Relaxed structures: Pnma BiCuS2(100) on Fd-3m Ge(111)

1 cell of BiCuS2(100) on 4 of Ge(111), with [010] along [10-1]; the film is strained by +2.8% and −3.6% in the plane and +0.7% along its normal. The learned potential PET-MAD placed the film on the substrate, for up to three pairs of terminations. DFT then relaxed up to 6 Å on each side of the interface, with the rest of the substrate held and the rest of the film rigid, and the same atoms of each slab alone.

The interface (16 Bi, 16 Cu, 56 Ge, 4 H and 32 S atoms), relaxed in r2SCAN+rVV10:
124
Lattice="4.0008 0 0 0 13.8592 0 0 0 60.48" pbc="T T F"
H 2.011 1.156 6.567
H 0.011 4.621 6.567
H 2.011 8.085 6.567
H 0.011 11.55 6.567
Ge 2.009 1.157 8.108
Ge 0.009 4.622 8.108
Ge 2.009 8.086 8.108
Ge 0.009 11.551 8.108
Ge 0.008 2.312 8.887
Ge 2.008 5.776 8.887
Ge 0.008 9.241 8.887
Ge 2.008 12.706 8.887
Ge 0.007 2.311 11.333
Ge 2.008 5.775 11.333
Ge 0.007 9.24 11.333
Ge 2.008 12.705 11.333
Ge 0.007 0 12.155
Ge 2.007 3.465 12.155
Ge 0.007 6.93 12.155
Ge 2.007 10.395 12.155
Ge 0 0 14.604
Ge 2 3.465 14.604
Ge 0 6.93 14.604
Ge 2 10.394 14.604
Ge 2 1.155 15.42
Ge 0 4.62 15.42
Ge 2 8.085 15.42
Ge 0 11.549 15.42
Ge 2 1.155 17.87
Ge 0 4.62 17.87
Ge 2 8.085 17.87
Ge 0 11.549 17.87
Ge 0 2.31 18.687
Ge 2 5.775 18.687
Ge 0 9.239 18.687
Ge 2 12.704 18.687
Ge 0 2.31 21.137
Ge 2 5.775 21.137
Ge 0 9.239 21.137
Ge 2 12.704 21.137
Ge 0 0 21.954
Ge 2 3.465 21.954
Ge 0 6.93 21.954
Ge 2 10.394 21.954
Ge 1.996 3.431 24.384
Ge 3.996 6.931 24.375
Ge 1.995 10.433 24.427
Ge 3.996 13.857 24.442
Ge 3.996 4.611 25.125
Ge 1.995 8.096 25.153
Ge 1.995 1.153 25.296
Ge 3.995 11.556 25.325
Ge 3.994 4.584 27.54
Ge 1.994 8.064 27.583
Ge 1.993 1.133 27.783
Ge 3.993 11.668 27.82
Ge 1.994 5.731 28.316
Ge 3.994 9.233 28.346
Ge 3.993 2.356 28.534
Ge 1.992 12.753 28.82
S 1.994 5.498 30.568
S 3.994 8.652 30.595
Bi 3.994 3.156 31.211
Cu 1.989 13.343 31.151
Cu 3.995 6.463 31.299
Bi 1.993 10.445 31.279
S 1.993 1.561 32.039
S 3.992 12.43 32.088
S 3.995 6.534 33.568
S 1.994 9.651 33.752
Cu 1.994 1.701 34.329
Bi 1.995 4.878 34.256
Cu 3.994 8.633 34.41
Bi 3.991 11.806 34.611
S 3.994 2.66 35.08
S 1.992 13.474 35.233
S 3.998 8.507 36.672
S 1.994 5.448 36.773
Bi 1.996 10.13 37.398
Cu 3.992 6.37 37.503
Cu 1.992 13.305 37.497
Bi 3.993 3.204 37.609
S 3.993 12.378 38.227
S 1.994 1.576 38.333
S 3.992 6.461 39.78
S 1.996 9.52 39.893
Bi 1.993 4.836 40.501
Cu 1.995 1.661 40.612
Cu 3.997 8.594 40.617
Bi 3.998 11.764 40.722
S 3.996 2.59 41.337
S 1.996 13.392 41.445
S 3.998 8.507 42.894
S 1.994 5.448 42.995
Bi 1.996 10.13 43.619
Cu 3.992 6.37 43.725
Cu 1.992 13.305 43.719
Bi 3.993 3.204 43.831
S 3.993 12.378 44.449
S 1.994 1.576 44.554
S 3.992 6.461 46.002
S 1.996 9.52 46.115
Bi 1.993 4.836 46.723
Cu 1.995 1.661 46.833
Cu 3.997 8.594 46.839
Bi 3.998 11.764 46.944
S 3.996 2.59 47.559
S 1.996 13.392 47.667
S 0.001 8.52 49.113
S 1.997 5.45 49.207
Bi 2.002 10.152 49.914
Cu 2 13.343 49.932
Cu 0.004 6.411 49.952
Bi 3.982 3.241 50.073
S 1.99 1.606 50.704
S 0 12.374 50.682
S 3.842 6.02 52.215
Cu 0.025 8.237 52.243
S 2.013 9.342 52.336
Cu 1.989 2.042 52.979
Bi 0.009 12.027 53.242
Bi 1.599 4.734 53.67
S 2.012 13.622 53.814
S 3.978 2.715 53.931

The strained slab of Pnma BiCuS2(100) alone (16 Bi, 16 Cu and 32 S atoms), relaxed in r2SCAN+rVV10:
64
Lattice="4.0008 0 0 0 13.8592 0 0 0 38.4" pbc="T T F"
S 2.009 5.38 7.421
S 0.03 8.31 7.529
Bi 3.577 3.34 7.725
Bi 2.026 9.907 8.146
Cu 0.022 6.061 8.367
S 0.009 12.582 9.045
Cu 2.019 13.696 9.146
S 1.833 2.054 9.159
S 3.989 6.44 10.645
S 2.005 9.537 10.682
Bi 1.977 4.805 11.315
Cu 2.007 1.605 11.413
Cu 0.006 8.568 11.44
Bi 0.002 11.749 11.475
S 3.996 2.598 12.145
S 2.002 13.38 12.264
S 4 8.512 13.709
S 1.996 5.453 13.809
Bi 1.999 10.136 14.434
Cu 3.994 6.376 14.54
Cu 1.995 13.31 14.534
Bi 3.995 3.209 14.646
S 3.996 12.383 15.264
S 1.996 1.581 15.369
S 3.994 6.466 16.817
S 1.998 9.525 16.93
Bi 1.995 4.842 17.538
Cu 1.998 1.667 17.648
Cu 4 8.599 17.654
Bi 4 11.769 17.759
S 3.999 2.595 18.373
S 1.998 13.397 18.482
S 4 8.512 19.931
S 1.996 5.453 20.031
Bi 1.999 10.136 20.656
Cu 3.994 6.376 20.762
Cu 1.995 13.31 20.755
Bi 3.995 3.209 20.868
S 3.996 12.383 21.486
S 1.996 1.581 21.591
S 3.994 6.466 23.038
S 1.998 9.525 23.151
Bi 1.995 4.842 23.76
Cu 1.998 1.667 23.87
Cu 4 8.599 23.876
Bi 4 11.769 23.98
S 3.999 2.595 24.595
S 1.998 13.397 24.703
S 0.003 8.525 26.149
S 1.999 5.455 26.244
Cu 0.007 6.416 26.989
Bi 2.005 10.157 26.951
Cu 2.002 13.348 26.968
Bi 3.984 3.246 27.109
S 1.992 1.611 27.741
S 0.002 12.379 27.719
S 3.845 6.025 29.251
Cu 0.028 8.242 29.28
S 2.015 9.347 29.373
Cu 1.992 2.048 30.016
Bi 0.011 12.032 30.279
Bi 1.601 4.739 30.707
S 2.014 13.627 30.85
S 3.981 2.72 30.968
